Relaxed point defects in HfTaAl6 (P4/mmm)

Each is one defect in a periodic cell, named by the atoms that it adds and removes. Nearby atoms may have rearranged, and its site needn't be the most stable one. Unless it was free, the lattice is the bulk crystal's, which may come from another functional.

One interstitial H atom (Al12HHf2Ta2), relaxed in r2SCAN with the lattice free:
17
Lattice="-3.8925 -3.8925 0 -7.7851 0 0 19.4627 0 -8.6614" pbc="T T T"
Hf 15.52 -0.054 -8.652
H 11.627 -0.054 -6.759
Al 7.735 -1.954 -6.437
Al 11.627 -2.047 -6.437
Al 9.635 -0.054 -6.437
Al 13.62 -0.054 -6.437
Ta 1.896 -2.001 -4.346
Ta 5.789 -2.001 -4.346
Al 3.842 -0.054 -4.248
Al 7.735 -0.054 -4.247
Al -3.943 -1.997 -2.196
Al -0.05 -2.004 -2.196
Al -2 -0.054 -2.196
Al 1.9 -0.054 -2.196
Al -5.889 -2.001 -0.006
Al -1.996 -2.001 -0.006
Hf -0.05 -0.054 -0.002
